Relaxed crystal structures

Ba7AgGa5Se15 (P31c), relaxed in r2SCAN+rVV10:
{"group": "P31c", "cell": {"a": 10.023, "c": 18.683}, "sites": [["Ag", "2b", "1/3", "2/3", -0.0012], ["Ba", "2a", 0, 0, 0.0348], ["Ba", "6c", 0.0263, 0.4244, 0.6487], ["Ba", "6c", 0.08, 0.7269, 0.84], ["Ga", "2a", 0, 0, 0.227], ["Ga", "2b", "1/3", "2/3", 0.2785], ["Ga", "6c", 0.1094, 0.4637, 0.4501], ["Se", "2a", 0, 0, 0.3566], ["Se", "2b", "1/3", "2/3", 0.1541], ["Se", "2b", "1/3", "2/3", 0.7491], ["Se", "6c", 0.0159, 0.7875, 0.675], ["Se", "6c", 0.1049, 0.4388, 0.3211], ["Se", "6c", 0.1189, 0.6899, 0.4984], ["Se", "6c", 0.1209, 0.375, 0.9927]]}

BaMg2Ga2N4 (P4/m), relaxed in r2SCAN+rVV10:
{"group": "P4/m", "cell": {"a": 8.381, "c": 3.396}, "sites": [["Ba", "1a", 0, 0, 0], ["Ba", "1d", 0.5, 0.5, 0.5], ["Ga", "4j", 0.2028, 0.3559, 0], ["Mg", "4k", 0.3373, 0.1232, 0.5], ["N", "4j", 0.4163, 0.235, 0], ["N", "4k", 0.1143, 0.267, 0.5]]}

LiBaGaN2 (P21/c), relaxed in r2SCAN+rVV10:
{"group": "P2_1/c", "cell": {"a": 6.023, "b": 7.918, "c": 6.106, "beta": 85.56}, "sites": [["Ba", "4e", 0.0727, 0.1365, 0.7367], ["Ga", "4e", 0.5914, 0.1515, 0.0564], ["Li", "4e", 0.5991, 0.4948, 0.1402], ["N", "4e", 0.2777, 0.0608, 0.0875], ["N", "4e", 0.6749, 0.3497, 0.8774]]}

LiCaGaN2 (P21/c), relaxed in r2SCAN+rVV10:
{"group": "P2_1/c", "cell": {"a": 5.755, "b": 6.888, "c": 5.859, "beta": 90.01}, "sites": [["Ca", "4e", 0.0215, 0.1267, 0.7427], ["Ga", "4e", 0.6236, 0.1401, 0.0793], ["Li", "4e", 0.6323, 0.6055, 0.0887], ["N", "4e", 0.2785, 0.1113, 0.0705], ["N", "4e", 0.7393, 0.3624, 0.9027]]}

Ba3Ga2N4 (Pnna), relaxed in r2SCAN+rVV10:
{"group": "Pnna", "cell": {"a": 6.187, "b": 10.447, "c": 9.997}, "sites": [["Ba", "8e", 0.6112, 0.3439, 0.4134], ["Ba", "4c", 0.25, 0, 0.595], ["Ga", "4c", 0.25, 0, 0.2706], ["Ga", "4d", 0.1622, 0.25, 0.25], ["N", "8e", 0.3576, 0.1476, 0.3731], ["N", "8e", 0.0203, 0.0955, 0.1718]]}

Ba2CaGa2N4 (Pnna), relaxed in r2SCAN+rVV10:
{"group": "Pnna", "cell": {"a": 6.062, "b": 10.352, "c": 9.58}, "sites": [["Ba", "8e", 0.6221, 0.3428, 0.4123], ["Ca", "4c", 0.25, 0, 0.5862], ["Ga", "4c", 0.25, 0, 0.2813], ["Ga", "4d", 0.1673, 0.25, 0.25], ["N", "8e", 0.3743, 0.1435, 0.3864], ["N", "8e", 0.0165, 0.0955, 0.1824]]}

LiBaGaAl2N4 (P42/m), relaxed in r2SCAN+rVV10:
{"group": "P4_2/m", "cell": {"a": 8.134, "c": 6.639}, "sites": [["Ba", "2e", 0, 0, 0.25], ["Ba", "2b", 0.5, 0.5, 0], ["Al", "8k", 0.2007, 0.3561, 0.2504], ["Ga", "4j", 0.339, 0.1296, 0], ["Li", "4j", 0.8843, 0.3457, 0], ["N", "8k", 0.4135, 0.2367, 0.2456], ["N", "4j", 0.1239, 0.268, 0], ["N", "4j", 0.7106, 0.1022, 0]]}

LiBaGa3N4 (P42/m), relaxed in r2SCAN+rVV10:
{"group": "P4_2/m", "cell": {"a": 8.264, "c": 6.692}, "sites": [["Ba", "2e", 0, 0, 0.25], ["Ba", "2b", 0.5, 0.5, 0], ["Ga", "8k", 0.1931, 0.3599, 0.2508], ["Ga", "4j", 0.3328, 0.132, 0], ["Li", "4j", 0.8803, 0.3363, 0], ["N", "8k", 0.4098, 0.2326, 0.2436], ["N", "4j", 0.1179, 0.2596, 0], ["N", "4j", 0.7177, 0.0952, 0]]}

Li2BaSrGa2N4 (P21/c), relaxed in r2SCAN+rVV10:
{"group": "P2_1/c", "cell": {"a": 11.971, "b": 7.587, "c": 6.119, "beta": 87.65}, "sites": [["Sr", "4e", 0.0259, 0.1358, 0.7433], ["Ba", "4e", 0.5335, 0.1363, 0.7378], ["Ga", "4e", 0.2925, 0.152, 0.0535], ["Ga", "4e", 0.192, 0.8488, 0.9388], ["Li", "4e", 0.2941, 0.5137, 0.1311], ["Li", "4e", 0.1893, 0.4758, 0.8643], ["N", "4e", 0.1329, 0.0746, 0.0795], ["N", "4e", 0.1423, 0.6429, 0.1113], ["N", "4e", 0.3519, 0.9278, 0.9128], ["N", "4e", 0.3398, 0.3549, 0.8782]]}

Ba2ZnGa2N4 (P21/c), relaxed in r2SCAN:
{"group": "P2_1/c", "cell": {"a": 5.963, "b": 8.125, "c": 6.055, "beta": 87.42}, "sites": [["Ba", "4e", 0.0418, 0.1352, 0.7321], ["Ga", "4e", 0.5829, 0.1422, 0.0622], ["Zn", "2d", 0.5, 0.5, 0], ["N", "4e", 0.2754, 0.0601, 0.0806], ["N", "4e", 0.6874, 0.3366, 0.8803]]}

LiBaGa2AlN4 (P42/m), relaxed in r2SCAN+rVV10:
{"group": "P4_2/m", "cell": {"a": 8.207, "c": 6.668}, "sites": [["Ba", "2e", 0, 0, 0.25], ["Ba", "2b", 0.5, 0.5, 0], ["Ga", "8k", 0.1895, 0.3615, 0.2526], ["Al", "4j", 0.3281, 0.1381, 0], ["Li", "4j", 0.88, 0.3349, 0], ["N", "8k", 0.4071, 0.2302, 0.2386], ["N", "4j", 0.12, 0.2575, 0], ["N", "4j", 0.7149, 0.0863, 0]]}

LiBaGa2AlN4 (I4/m), relaxed in r2SCAN+rVV10:
{"group": "I4/m", "cell": {"a": 11.609, "c": 6.662}, "sites": [["Ba", "2a", 0, 0, 0], ["Ba", "2b", 0, 0, 0.5], ["Ba", "4d", 0, 0.5, 0.25], ["Ga", "16i", 0.2245, 0.9139, 0.2549], ["Al", "8h", 0.2662, 0.0935, 0], ["Li", "8h", 0.7713, 0.6124, 0], ["N", "16i", 0.1812, 0.0881, 0.2397], ["N", "8h", 0.3112, 0.9308, 0], ["N", "8h", 0.3987, 0.1859, 0]]}

LiBaMgGaSiN4 (I-4), relaxed in r2SCAN:
{"group": "I-4", "cell": {"a": 11.586, "c": 6.74}, "sites": [["Ba", "2a", 0, 0, 0], ["Ba", "2b", 0, 0, 0.5], ["Ba", "2c", 0, 0.5, 0.25], ["Ba", "2d", 0, 0.5, 0.75], ["Ga", "8g", 0.2303, 0.9022, 0.2466], ["Mg", "8g", 0.2308, 0.8979, 0.7439], ["Si", "8g", 0.2679, 0.0805, 0.0074], ["Li", "8g", 0.7755, 0.6048, 0.0004], ["N", "8g", 0.187, 0.075, 0.232], ["N", "8g", 0.1917, 0.0911, 0.7795], ["N", "8g", 0.3186, 0.934, 0.0021], ["N", "8g", 0.3814, 0.1794, 0.0163]]}

LiBaMgGaSiN4 (I-4), relaxed in r2SCAN+rVV10:
{"group": "I-4", "cell": {"a": 11.543, "c": 6.732}, "sites": [["Ba", "2a", 0, 0, 0], ["Ba", "2b", 0, 0, 0.5], ["Ba", "2c", 0, 0.5, 0.25], ["Ba", "2d", 0, 0.5, 0.75], ["Ga", "8g", 0.2304, 0.9015, 0.2466], ["Mg", "8g", 0.2311, 0.8968, 0.7442], ["Si", "8g", 0.2683, 0.0801, 0.0072], ["Li", "8g", 0.7761, 0.602, 0.0002], ["N", "8g", 0.1873, 0.0748, 0.232], ["N", "8g", 0.1922, 0.0907, 0.7788], ["N", "8g", 0.3188, 0.9331, 0.0022], ["N", "8g", 0.3826, 0.1788, 0.0161]]}

LiBaMgGaSiN4 (P42), relaxed in r2SCAN+rVV10:
{"group": "P4_2", "cell": {"a": 8.156, "c": 6.738}, "sites": [["Ba", "2a", 0, 0, 0.25], ["Ba", "2b", 0.5, 0.5, 0.0035], ["Ga", "4d", 0.1722, 0.3647, 0.2562], ["Mg", "4d", 0.1647, 0.3729, 0.74], ["Si", "4d", 0.3089, 0.1533, -0.0032], ["Li", "4d", 0.3227, 0.1233, 0.5014], ["N", "4d", 0.3853, 0.2259, 0.2266], ["N", "4d", 0.4027, 0.2284, 0.7767], ["N", "4d", 0.1154, 0.2588, 0.003], ["N", "4d", 0.0591, 0.2806, 0.4875]]}

LiBaMgGaSiN4 (I41/a), relaxed in r2SCAN+rVV10:
{"group": "I4_1/a", "origin": 2, "cell": {"a": 11.472, "c": 13.479}, "sites": [["Ba", "16f", 0.258, 0.0209, 0.9458], ["Ga", "16f", 0.9785, 0.9094, 0.933], ["Si", "16f", 0.9658, 0.9244, 0.6933], ["Mg", "16f", 0.9775, 0.9037, 0.4417], ["Li", "16f", 0.9985, 0.8723, 0.1746], ["N", "16f", 0.0838, 0.9149, 0.045], ["N", "16f", 0.0514, 0.9002, 0.8036], ["N", "16f", 0.0428, 0.9072, 0.5836], ["N", "16f", 0.0706, 0.9273, 0.3079]]}

LiBaMgGaSiN4 (I-4), relaxed in r2SCAN+rVV10:
{"group": "I-4", "cell": {"a": 11.597, "c": 6.531}, "sites": [["Ba", "2a", 0, 0, 0], ["Ba", "2b", 0, 0, 0.5], ["Ba", "2c", 0, 0.5, 0.25], ["Ba", "2d", 0, 0.5, 0.75], ["Li", "8g", 0.2319, 0.8855, 0.2475], ["Mg", "8g", 0.2364, 0.8764, 0.7536], ["Si", "8g", 0.2822, 0.0644, 0.0015], ["Ga", "8g", 0.7843, 0.5667, -0.0054], ["N", "8g", 0.1984, 0.0759, 0.2326], ["N", "8g", 0.2021, 0.0707, 0.7643], ["N", "8g", 0.3304, 0.9174, 0.0035], ["N", "8g", 0.395, 0.1649, 0.0011]]}
